Relaxed structures from a DFT study of SiClI2 adsorbed on Si-terminated ZrSi2(021) (axes c < a < b)

They can include metastable forms and reference structures, such as a clean host or a free molecule. Learned potentials proposed many of the starting structures, and made any amorphous part.

A slab (ClI2Si37Zr18), relaxed in rev-vdW-DF2 with the first 30 atoms held:
58
Lattice="9.9472 0 0 -3.7619 9.2084 0 0 0 25" pbc="T T F"
Si 2.498 0.55 6
Si 4.559 3.619 6
Si 6.621 6.689 6
Si 7.399 1.712 6.352
Si -0.487 4.781 6.352
Si 1.575 7.851 6.352
Zr 9.669 0.187 7.045
Zr 1.783 3.256 7.045
Zr 3.845 6.326 7.045
Zr 4.782 1.242 7.301
Zr 6.844 4.311 7.301
Zr -1.041 7.381 7.301
Si -0.833 2.787 7.994
Si 1.229 5.856 7.994
Si 3.291 8.926 7.994
Si 2.007 0.879 8.345
Si 4.068 3.949 8.345
Si 6.13 7.018 8.345
Si 5.917 2.707 9.291
Si -1.969 5.777 9.291
Si 0.093 8.846 9.291
Si 8.756 0.8 9.642
Si 0.871 3.869 9.642
Si 2.932 6.939 9.642
Zr 3.141 2.345 10.335
Zr 5.202 5.414 10.335
Zr -2.683 8.484 10.335
Zr 6.14 0.33 10.591
Zr 8.202 3.4 10.591
Zr 0.316 6.469 10.591
Si 0.51 1.884 11.275
Si 2.575 4.957 11.262
Si 4.622 8.017 11.257
Si 5.389 3.048 11.677
Si -2.487 6.12 11.658
Si -0.402 9.194 11.665
Si 7.219 1.833 12.591
Si -0.659 4.893 12.577
Si 1.404 7.971 12.592
Si 4.305 6.038 12.936
Si 2.294 2.993 13.027
Si -3.621 9.023 12.987
Zr 6.613 4.477 13.644
Zr -1.253 7.5 13.644
Zr 4.587 1.395 13.741
Zr -0.399 2.501 13.8
Zr 1.666 5.562 13.857
Zr 3.725 8.637 13.866
Si 1.843 0.934 14.283
Si 3.935 4.186 14.515
Si 5.895 7.086 14.52
Si 7.085 1.986 14.932
Si -0.859 5.01 14.912
Si 1.206 8.072 14.934
Si 1.783 0.994 16.596
I 4.181 1.791 16.971
Cl 0.502 2.27 17.62
I -2.11 7.963 17.665

A slab (ClI2Si37Zr18), relaxed in rev-vdW-DF2 with the first 30 atoms held:
58
Lattice="9.9472 0 0 -3.7619 9.2084 0 0 0 25" pbc="T T F"
Si 2.498 0.55 6
Si 4.559 3.619 6
Si 6.621 6.689 6
Si 7.399 1.712 6.352
Si -0.487 4.781 6.352
Si 1.575 7.851 6.352
Zr 9.669 0.187 7.045
Zr 1.783 3.256 7.045
Zr 3.845 6.326 7.045
Zr 4.782 1.242 7.301
Zr 6.844 4.311 7.301
Zr -1.041 7.381 7.301
Si -0.833 2.787 7.994
Si 1.229 5.856 7.994
Si 3.291 8.926 7.994
Si 2.007 0.879 8.345
Si 4.068 3.949 8.345
Si 6.13 7.018 8.345
Si 5.917 2.707 9.291
Si -1.969 5.777 9.291
Si 0.093 8.846 9.291
Si 8.756 0.8 9.642
Si 0.871 3.869 9.642
Si 2.932 6.939 9.642
Zr 3.141 2.345 10.335
Zr 5.202 5.414 10.335
Zr -2.683 8.484 10.335
Zr 6.14 0.33 10.591
Zr 8.202 3.4 10.591
Zr 0.316 6.469 10.591
Si 0.513 1.886 11.265
Si 2.559 4.946 11.258
Si 4.63 8.025 11.301
Si 5.401 3.038 11.649
Si -2.456 6.125 11.652
Si -0.427 9.187 11.675
Si 7.236 1.81 12.576
Si -0.65 4.899 12.584
Si 1.41 7.971 12.593
Si 2.259 2.964 12.956
Si 4.262 5.955 12.981
Si -3.531 9.132 13.042
Zr 6.638 4.427 13.596
Zr 4.561 1.4 13.652
Zr -1.235 7.534 13.719
Zr -0.39 2.498 13.853
Zr 1.663 5.564 13.866
Zr 3.731 8.643 13.886
Si 5.987 7.029 14.266
Si 1.871 1.111 14.53
Si 3.855 4.036 14.532
Si 7.025 1.993 14.902
Si -0.864 5.007 14.922
Si 1.23 8.108 14.93
Si 5.918 7.013 16.567
I -1.674 7.877 17.021
I 4.196 8.608 17.419
Cl 5.737 5.262 17.662

A slab (ClI2Si37Zr18), relaxed in rev-vdW-DF2 with the first 30 atoms held:
58
Lattice="9.9472 0 0 -3.7619 9.2084 0 0 0 25" pbc="T T F"
Si 2.498 0.55 6
Si 4.559 3.619 6
Si 6.621 6.689 6
Si 7.399 1.712 6.352
Si -0.487 4.781 6.352
Si 1.575 7.851 6.352
Zr 9.669 0.187 7.045
Zr 1.783 3.256 7.045
Zr 3.845 6.326 7.045
Zr 4.782 1.242 7.301
Zr 6.844 4.311 7.301
Zr -1.041 7.381 7.301
Si -0.833 2.787 7.994
Si 1.229 5.856 7.994
Si 3.291 8.926 7.994
Si 2.007 0.879 8.345
Si 4.068 3.949 8.345
Si 6.13 7.018 8.345
Si 5.917 2.707 9.291
Si -1.969 5.777 9.291
Si 0.093 8.846 9.291
Si 8.756 0.8 9.642
Si 0.871 3.869 9.642
Si 2.932 6.939 9.642
Zr 3.141 2.345 10.335
Zr 5.202 5.414 10.335
Zr -2.683 8.484 10.335
Zr 6.14 0.33 10.591
Zr 8.202 3.4 10.591
Zr 0.316 6.469 10.591
Si 0.498 1.883 11.29
Si 2.569 4.966 11.259
Si 4.638 8.038 11.27
Si 5.451 3.037 11.646
Si -2.454 6.11 11.649
Si -0.388 9.153 11.63
Si 7.279 1.809 12.586
Si -0.614 4.867 12.568
Si 1.431 7.927 12.585
Si 2.215 2.928 12.961
Si 4.37 6.069 13.012
Si -3.623 9.025 12.998
Zr 4.615 1.341 13.579
Zr 6.692 4.461 13.638
Zr -1.248 7.5 13.633
Zr 1.691 5.536 13.839
Zr -0.392 2.488 13.913
Zr 3.725 8.624 13.872
Si 4.056 3.968 14.204
Si 1.958 0.92 14.333
Si 5.969 7.145 14.586
Si 6.997 1.943 14.921
Si -0.845 5.052 14.896
Si 1.193 8.093 14.928
Si 1.95 1.858 16.425
I 2.809 4.607 16.543
Cl -0.101 2.267 16.867
I 2.939 0.792 18.433

A slab (ClI2Si37Zr18), relaxed in rev-vdW-DF2 with the first 30 atoms held:
58
Lattice="9.9472 0 0 -3.7619 9.2084 0 0 0 25" pbc="T T F"
Si 2.498 0.55 6
Si 4.559 3.619 6
Si 6.621 6.689 6
Si 7.399 1.712 6.352
Si -0.487 4.781 6.352
Si 1.575 7.851 6.352
Zr 9.669 0.187 7.045
Zr 1.783 3.256 7.045
Zr 3.845 6.326 7.045
Zr 4.782 1.242 7.301
Zr 6.844 4.311 7.301
Zr -1.041 7.381 7.301
Si -0.833 2.787 7.994
Si 1.229 5.856 7.994
Si 3.291 8.926 7.994
Si 2.007 0.879 8.345
Si 4.068 3.949 8.345
Si 6.13 7.018 8.345
Si 5.917 2.707 9.291
Si -1.969 5.777 9.291
Si 0.093 8.846 9.291
Si 8.756 0.8 9.642
Si 0.871 3.869 9.642
Si 2.932 6.939 9.642
Zr 3.141 2.345 10.335
Zr 5.202 5.414 10.335
Zr -2.683 8.484 10.335
Zr 6.14 0.33 10.591
Zr 8.202 3.4 10.591
Zr 0.316 6.469 10.591
Si 0.513 1.899 11.258
Si 2.571 4.951 11.265
Si 4.631 8.026 11.3
Si -0.409 9.198 11.65
Si 5.404 3.06 11.676
Si -2.474 6.096 11.651
Si 7.224 1.82 12.594
Si -0.656 4.888 12.584
Si 1.422 7.964 12.576
Si 2.234 2.927 12.957
Si 4.282 5.955 13.043
Si -3.539 9.149 12.982
Zr -1.227 7.527 13.598
Zr 4.553 1.388 13.652
Zr 6.63 4.434 13.719
Zr -0.398 2.495 13.867
Zr 1.664 5.556 13.854
Zr 3.718 8.626 13.882
Si 6.065 7.149 14.269
Si 1.846 1.043 14.531
Si 3.803 3.988 14.53
Si 7.03 1.933 14.93
Si -0.838 5.045 14.922
Si 1.175 8.091 14.903
Si 6.053 7.215 16.57
I 6.149 4.705 17.016
I 3.93 8.2 17.442
Cl -2.335 8.044 17.659

A slab (ClI2Si37Zr18), relaxed in rev-vdW-DF2 with the first 30 atoms held:
58
Lattice="9.9472 0 0 -3.7619 9.2084 0 0 0 25" pbc="T T F"
Si 2.498 0.55 6
Si 4.559 3.619 6
Si 6.621 6.689 6
Si 7.399 1.712 6.352
Si -0.487 4.781 6.352
Si 1.575 7.851 6.352
Zr 9.669 0.187 7.045
Zr 1.783 3.256 7.045
Zr 3.845 6.326 7.045
Zr 4.782 1.242 7.301
Zr 6.844 4.311 7.301
Zr -1.041 7.381 7.301
Si -0.833 2.787 7.994
Si 1.229 5.856 7.994
Si 3.291 8.926 7.994
Si 2.007 0.879 8.345
Si 4.068 3.949 8.345
Si 6.13 7.018 8.345
Si 5.917 2.707 9.291
Si -1.969 5.777 9.291
Si 0.093 8.846 9.291
Si 8.756 0.8 9.642
Si 0.871 3.869 9.642
Si 2.932 6.939 9.642
Zr 3.141 2.345 10.335
Zr 5.202 5.414 10.335
Zr -2.683 8.484 10.335
Zr 6.14 0.33 10.591
Zr 8.202 3.4 10.591
Zr 0.316 6.469 10.591
Si 0.505 1.879 11.268
Si 2.566 4.958 11.308
Si 4.637 8.031 11.268
Si 5.423 3.039 11.638
Si -2.47 6.126 11.655
Si -0.42 9.178 11.655
Si 7.233 1.823 12.591
Si -0.633 4.897 12.585
Si 1.413 7.943 12.584
Si 2.222 2.898 13.023
Si 4.343 6.055 13.023
Si -3.574 9.083 12.96
Zr 4.576 1.359 13.61
Zr 6.658 4.459 13.611
Zr -1.265 7.531 13.653
Zr -0.398 2.486 13.864
Zr 1.665 5.564 13.918
Zr 3.733 8.637 13.863
Si 3.996 3.997 14.298
Si 1.78 0.949 14.528
Si 5.981 7.203 14.528
Si 7.011 1.972 14.93
Si -0.884 5.02 14.915
Si 1.204 8.129 14.914
Si 3.747 4.166 16.59
Cl 2.003 5.344 16.898
I 3.406 2.006 17.764
I 5.625 5.293 17.757
